Relaxed crystal structures

Sm2NiMnO6 (P21/c), relaxed in r2SCAN+U:
{"group": "P2_1/n", "cell": {"a": 5.331, "b": 5.533, "c": 7.607, "beta": 89.85}, "sites": [["Sm", "4e", 0.9857, 0.0593, 0.2494], ["Ni", "2c", 0, 0.5, 0], ["Mn", "2b", 0.5, 0, 0], ["O", "4e", 0.0889, 0.4764, 0.2584], ["O", "4e", 0.693, 0.2858, 0.048], ["O", "4e", 0.7119, 0.3046, 0.4547]]}

SrSmMnO4 (I4mm), relaxed in r2SCAN+U:
{"group": "I4mm", "cell": {"a": 3.787, "c": 12.661}, "sites": [["Sr", "2a", 0, 0, 0.645], ["Sm", "2a", 0, 0, 0.3584], ["Mn", "2a", 0, 0, 0.0015], ["O", "4b", 0, 0.5, 0.9905], ["O", "2a", 0, 0, 0.1783], ["O", "2a", 0, 0, 0.8325]]}

Sm2MnScO6 (P21/c), relaxed in r2SCAN+U:
{"group": "P2_1/n", "cell": {"a": 5.46, "b": 5.831, "c": 7.653, "beta": 89.79}, "sites": [["Sm", "4e", 0.9831, 0.0692, 0.2494], ["Sc", "2c", 0, 0.5, 0], ["Mn", "2b", 0.5, 0, 0], ["O", "4e", 0.1056, 0.464, 0.262], ["O", "4e", 0.6962, 0.3132, 0.0585], ["O", "4e", 0.7005, 0.3105, 0.4494]]}

Sm2MnScO6 (P-1), relaxed in r2SCAN+U:
{"group": "P-1", "cell": {"a": 5.499, "b": 5.789, "c": 7.675, "alpha": 89.54, "beta": 89.68, "gamma": 86.47}, "sites": [["Sm", "2i", 0.9767, 0.0659, 0.2489], ["Sm", "2i", 0.5057, 0.5623, 0.2505], ["Sc", "1c", 0, 0.5, 0], ["Sc", "1f", 0.5, 0, 0.5], ["Mn", "1d", 0.5, 0, 0], ["Mn", "1g", 0, 0.5, 0.5], ["O", "2i", 0.1039, 0.4604, 0.2611], ["O", "2i", 0.3931, 0.9627, 0.2402], ["O", "2i", 0.7019, 0.3151, 0.055], ["O", "2i", 0.797, 0.8152, 0.0505], ["O", "2i", 0.6854, 0.2937, 0.443], ["O", "2i", 0.8163, 0.7944, 0.4431]]}

Sm2MnInO6 (P21/c), relaxed in r2SCAN+U:
{"group": "P2_1/n", "cell": {"a": 5.424, "b": 5.647, "c": 8.304, "beta": 92.65}, "sites": [["Sm", "4e", 0.9764, 0.0591, 0.2562], ["In", "2c", 0, 0.5, 0], ["Mn", "2b", 0.5, 0, 0], ["O", "4e", 0.121, 0.4524, 0.244], ["O", "4e", 0.6852, 0.2845, 0.0608], ["O", "4e", 0.7183, 0.3076, 0.4312]]}

Sm2MnAlO6 (P21/c), relaxed in r2SCAN+U:
{"group": "P2_1/n", "cell": {"a": 5.261, "b": 5.36, "c": 7.896, "beta": 90.72}, "sites": [["Sm", "4e", 0.9871, 0.0455, 0.2517], ["Al", "2c", 0, 0.5, 0], ["Mn", "2b", 0.5, 0, 0], ["O", "4e", 0.0849, 0.4794, 0.23], ["O", "4e", 0.7116, 0.2901, 0.0438], ["O", "4e", 0.7103, 0.2883, 0.4518]]}

Sm2LuMnO6 (P21/c), relaxed in r2SCAN+U:
{"group": "P2_1/n", "cell": {"a": 5.447, "b": 5.646, "c": 8.477, "beta": 92.92}, "sites": [["Sm", "4e", 0.9745, 0.0561, 0.2564], ["Lu", "2c", 0, 0.5, 0], ["Mn", "2b", 0.5, 0, 0], ["O", "4e", 0.1278, 0.4454, 0.2448], ["O", "4e", 0.6874, 0.2809, 0.0629], ["O", "4e", 0.7229, 0.3045, 0.4281]]}

Sm2MnRhO6 (P21/c), relaxed in r2SCAN:
{"group": "P2_1/n", "cell": {"a": 5.274, "b": 5.547, "c": 8.036, "beta": 91.03}, "sites": [["Sm", "4e", 0.9806, 0.0635, 0.2527], ["Rh", "2c", 0, 0.5, 0], ["Mn", "2b", 0.5, 0, 0], ["O", "4e", 0.0998, 0.4704, 0.2472], ["O", "4e", 0.6901, 0.2906, 0.0544], ["O", "4e", 0.7048, 0.3048, 0.4443]]}

Sm2MnRhO6 (P21/c), relaxed in r2SCAN+U:
{"group": "P2_1/n", "cell": {"a": 5.406, "b": 5.806, "c": 7.493, "beta": 88.36}, "sites": [["Sm", "4e", 0.9783, 0.0747, 0.2493], ["Rh", "2c", 0, 0.5, 0], ["Mn", "2b", 0.5, 0, 0], ["O", "4e", 0.1069, 0.4662, 0.2575], ["O", "4e", 0.6892, 0.3027, 0.0526], ["O", "4e", 0.6891, 0.3049, 0.4501]]}

Sm2MnRhO6 (P-1), relaxed in r2SCAN+U:
{"group": "P-1", "cell": {"a": 5.407, "b": 5.795, "c": 7.524, "alpha": 89.73, "beta": 88.52, "gamma": 87.16}, "sites": [["Sm", "2i", 0.9729, 0.074, 0.2491], ["Sm", "2i", 0.5141, 0.5731, 0.2505], ["Rh", "1c", 0, 0.5, 0], ["Rh", "1f", 0.5, 0, 0.5], ["Mn", "1d", 0.5, 0, 0], ["Mn", "1g", 0, 0.5, 0.5], ["O", "2i", 0.1064, 0.4617, 0.2572], ["O", "2i", 0.3921, 0.9689, 0.2438], ["O", "2i", 0.6958, 0.3071, 0.0505], ["O", "2i", 0.8048, 0.8105, 0.0497], ["O", "2i", 0.6839, 0.2983, 0.4485], ["O", "2i", 0.8162, 0.7962, 0.4447]]}
